Relaxed structures: amorphous Al54Mg46 oxide

A learned potential made each cell by melting and quenching, and DFT then relaxed it at 0 K.

A cell of the glass, with its volume free (Al24Mg21O57), relaxed in r2SCAN+rVV10:
102
Lattice="10.4191 0 0 0 10.4191 0 0 0 10.4191" pbc="T T T"
O 7.311 5.261 0.146
Mg 2.874 9.109 0.069
O 9.303 7.522 0.254
Al 2.638 1.842 0.463
O 6.821 2.406 0.455
O 4.032 2.922 0.5
Mg 0.481 3.827 0.454
O 1.817 7.179 0.567
O 4.738 8.93 0.788
Mg 2.899 5.499 0.895
O 7.331 9.934 0.887
O 9.49 2.951 1.328
Mg 8.256 1.355 1.377
Al 5.418 2.473 1.503
O 4.731 6.003 1.542
Mg 9.036 8.968 1.49
O 1.73 9.537 1.654
Al 5.842 9.849 1.817
O 1.8 4.304 1.921
O 1.91 1.713 2.058
Al 1.316 7.915 2.089
O 9.632 0.198 2.246
O 5.238 0.955 2.443
Mg 4.427 7.718 2.369
Al 0.899 0.345 2.575
O 5.42 3.61 2.843
O 10.15 7.831 2.764
Al 5.593 5.325 2.944
Al 9.372 3.037 3.033
O 5.917 8.732 3.223
O 7.905 2.101 3.306
Al 1.896 3.126 3.299
O 2.652 7.625 3.257
O 7.183 5.942 3.391
Mg 9.151 6.366 3.474
O 0.326 2.324 4.003
O 9.413 4.538 3.98
Mg 4.979 2.426 4.31
O 4.626 5.99 4.343
O 1.126 10.027 4.304
O 3.037 2.234 4.547
Mg 5.282 9.935 4.579
O 1.634 4.354 4.664
Mg 2.627 5.977 4.711
Mg 6.875 7.455 4.665
Al 2.246 8.681 4.654
Al 7.795 1.591 4.944
Mg 9.676 9.292 4.974
Mg 7.644 4.617 5.108
O 8.995 7.431 5.216
O 6.086 1.1 5.271
Mg 1.547 1.165 5.433
Al 0.018 3.794 5.385
O 1.468 7.386 5.512
O 3.67 9.255 5.5
O 8.446 0.2 5.777
O 8.629 2.972 5.778
O 5.608 3.781 5.8
O 6.265 8.828 6.029
Al 5.087 5.564 6.079
O 6.812 6.045 6.112
Mg 2.776 3.446 6.153
Al 10.359 7.024 6.444
O 3.293 5.222 6.64
O 10.19 5.178 6.57
O 0.927 2.673 6.703
O 10.353 8.905 6.881
Al 6.88 10.381 6.919
Al 4.595 8.677 6.977
O 4.744 6.963 7.223
Al 5.677 2.868 7.332
O 1.895 0.305 7.353
Mg 7.21 7.451 7.405
Mg 8.72 2.164 7.542
O 6.886 1.647 7.645
O 3.94 2.449 7.553
Al 1.51 8.922 7.816
Al 3.087 6.505 7.955
O 1.26 6.983 8.019
O 5.312 9.999 7.953
Mg 3.709 0.608 8.178
Al 1.06 1.686 8.218
O 8.847 6.614 8.234
O 3.177 8.506 8.249
O 7.852 9.431 8.195
Al 9.674 5.034 8.258
Al 9.561 9.692 8.321
O 9.898 0.983 8.485
O 8.676 3.68 8.705
O 5.805 3.999 8.725
Mg 3.798 3.675 9.114
O 6.531 7.417 9.345
O 0.493 9 9.324
O 3.537 5.595 9.429
O 1.642 2.689 9.592
Mg 6.316 9.321 9.622
O 0.213 5.328 9.699
Al 7.259 3.704 9.776
Al 0.448 7.131 9.762
O 3.052 0.488 9.934
Al 8.039 6.682 9.871
Mg 5.442 5.943 10.036

A cell of the glass, with its volume free (Al24Mg21O57), relaxed in r2SCAN+rVV10:
102
Lattice="10.3829 0 0 0 10.3829 0 0 0 10.3829" pbc="T T T"
O 6.015 3.133 0.049
O 7.39 8.606 0.069
O 1.179 1.335 0.515
O 4.942 9.153 0.541
Al 8.567 7.349 0.637
O 7.925 5.64 0.681
Mg 10.158 2.773 0.94
O 2.427 4.8 0.936
Al 0.515 10.114 1.038
Al 7.299 2.398 1.125
Al 1.614 6.45 1.114
O 3 7.469 1.09
O 9.184 9.966 1.066
O 4.113 1.383 1.231
O 10.35 7.029 1.286
O 6.887 0.639 1.632
Mg 4.601 3.274 1.572
Al 5.142 0.056 1.746
O 8.588 3.349 1.898
Mg 4.582 7.609 2.244
Al 7.551 4.971 2.3
Mg 2.233 1.493 2.513
O 6.321 3.509 2.518
O 8.403 7.883 2.451
O 0.788 3.095 2.589
Al 2.016 4.31 2.584
Al 8.167 9.755 2.613
O 1.246 10.043 2.6
O 1.362 5.952 3.038
O 6.27 6.137 3.003
Al 9.858 6.82 2.99
O 3.364 3.381 3.071
O 4.407 9.542 3.061
O 8.878 5.428 3.512
O 9.283 0.171 3.713
Mg 9.552 3.47 3.664
O 3.843 6.624 3.861
O 6.928 9.348 3.901
Al 6.343 3.011 4.212
Mg 7.384 7.459 4.17
Al 0.442 9.586 4.203
Al 2.2 6.978 4.346
O 5.506 1.509 4.402
Al 5.241 5.759 4.43
O 10.264 7.821 4.361
O 2.65 1.07 4.484
Al 3.407 9.863 4.466
O 2.138 8.711 4.657
Mg 3.829 2.637 4.822
O 7.94 2.926 4.824
O 5.223 4.11 5
Al 6.028 10.336 4.993
Mg 9.018 1.243 5.347
O 10.38 2.96 5.439
O 6.186 6.647 5.602
O 0.251 0.063 5.813
O 1.82 6.155 5.818
O 4.579 9.737 5.811
Mg 1.393 1.653 5.93
Mg 1.126 4.398 6.17
Mg 10.207 7.093 6.244
O 7.166 0.29 6.404
O 2.677 3.119 6.392
Mg 8.639 3.962 6.358
O 8.331 7.869 6.51
O 9.937 5.26 6.994
Al 6.99 6.797 7.116
Al 7.746 9.265 7.438
Mg 2.54 6.854 7.498
O 8.334 2.435 7.565
O 0.897 8.078 7.58
Al 6.769 1.607 7.678
O 5.256 2.496 7.666
Al 3.777 3.474 7.718
Mg 4.447 9.447 7.704
Mg 0.301 9.914 7.651
O 7.353 5.338 8.015
O 6.32 8.281 8.027
O 0.708 1.399 8.181
O 3.38 5.114 8.226
O 8.904 10.018 8.508
O 3.762 7.915 8.657
Al 9.572 2.188 8.784
Mg 9.232 5.341 8.834
O 3.361 0.233 8.935
O 6.469 0.515 9.055
O 3.018 2.799 9.231
Al 0.483 7.734 9.246
Al 2.058 1.334 9.345
O 9.245 7.2 9.349
O 10.285 3.694 9.488
Mg 1.798 4.362 9.479
Mg 4.802 1.616 9.618
O 1.502 6.347 9.599
Mg 6.529 4.957 9.777
Mg 3.638 6.31 9.835
Al 5.84 8.08 9.818
O 1.104 9.193 10.033
Al 7.976 10.322 10.103
O 8.585 1.748 10.225
Mg 3.099 9.017 10.186
O 5.457 6.448 10.307

A cell of the glass, with its volume free (Al24Mg20O56), relaxed in r2SCAN+rVV10:
100
Lattice="10.5114 0 0 0 10.5114 0 0 0 10.5114" pbc="T T T"
O 8.199 5.448 0.054
O 1.365 0.899 0.217
Mg 9.444 7.136 0.397
O 10.314 8.975 0.396
Al 4.7 10.171 0.549
O 5.979 0.887 0.641
Mg 1.711 6.022 0.623
O 3.012 7.455 0.625
O 5.311 5.824 0.939
O 10.065 2.981 1.326
Al 4.41 4.315 1.287
Mg 8.726 4.507 1.619
Al 4.425 7.184 1.602
O 3.501 0.126 1.748
O 8.732 0.264 1.658
O 5.198 8.826 1.676
O 0.011 5.794 1.784
Al 1.86 0.744 1.908
O 2.786 4.768 1.961
Al 9.754 9.409 1.994
Al 6.046 1.836 2.157
O 8.746 7.998 2.202
Al 9.097 1.85 2.314
O 7.549 2.73 2.305
Mg 1.005 3.761 2.38
O 5.022 3.234 2.612
O 0.829 9.959 2.676
O 2.011 2.178 2.811
Al 4.448 9.812 3.028
O 7.814 5.39 3.086
O 4.326 6.738 3.282
O 5.598 0.594 3.433
Al 0.044 6.264 3.532
Al 7.999 7.06 3.476
Mg 2.693 5.827 3.627
O 1.45 7.32 3.689
Mg 3.422 2.976 3.808
O 9.583 1.771 3.959
Mg 6.948 3.913 4.011
Al 1.584 9.037 4.003
O 0.691 4.717 4.117
O 3.298 9.382 4.219
O 6.6 7.803 4.293
O 9.376 7.049 4.564
Al 5.313 6.609 4.689
O 3.104 4.643 5.149
O 8.241 9.948 5.087
Al 5.602 1.126 5.168
Al 8.587 1.2 5.229
O 7.039 2.127 5.213
O 5.965 5.101 5.312
O 4.242 2.178 5.363
Al 6.823 9.052 5.532
O 0.795 9.506 5.461
Al 1.405 4.13 5.624
Mg 9.643 8.614 5.66
O 1.617 2.448 5.96
O 5.484 10.093 6.028
O 4.459 7.295 6.06
Mg 3.465 9.1 6.214
Mg 4.834 3.908 6.346
Mg 0.787 0.645 6.528
O 9.325 1.283 6.833
Mg 2.969 6.159 6.784
Al 3.108 1.93 6.853
O 2.819 0.237 6.989
O 1.204 5.253 6.96
O 7.057 8.235 7.029
O 9.756 7.927 7.445
Mg 5.702 6.414 7.469
O 2.429 7.82 7.723
O 4.536 2.541 7.817
O 4.16 5.057 7.874
O 7.563 5.897 8.142
Al 8.214 7.572 8.149
Mg 5.854 9.408 8.208
Al 8.35 1.509 8.283
Al 0.774 8.1 8.265
O 2.198 2.351 8.557
Al 0.757 5.17 8.639
O 0.893 9.851 8.551
O 6.97 0.428 8.679
O 7.494 3.01 8.758
Mg 2.553 0.432 8.947
O 9.973 4.048 8.885
Al 3.45 3.701 8.953
Al 8.295 4.543 9.037
O 5.384 7.591 9.002
Mg 5.8 2.113 9.303
Mg 3.555 7.92 9.345
O 0.477 6.746 9.458
O 4.156 9.927 9.453
O 9.41 1.035 9.613
O 2.028 4.608 9.737
O 7.958 8.205 9.793
Mg 0.493 2.662 9.936
Al 0.126 10.384 9.999
Mg 6.622 6.631 10.202
O 4.507 3.33 10.353
Mg 7.814 10.28 10.428
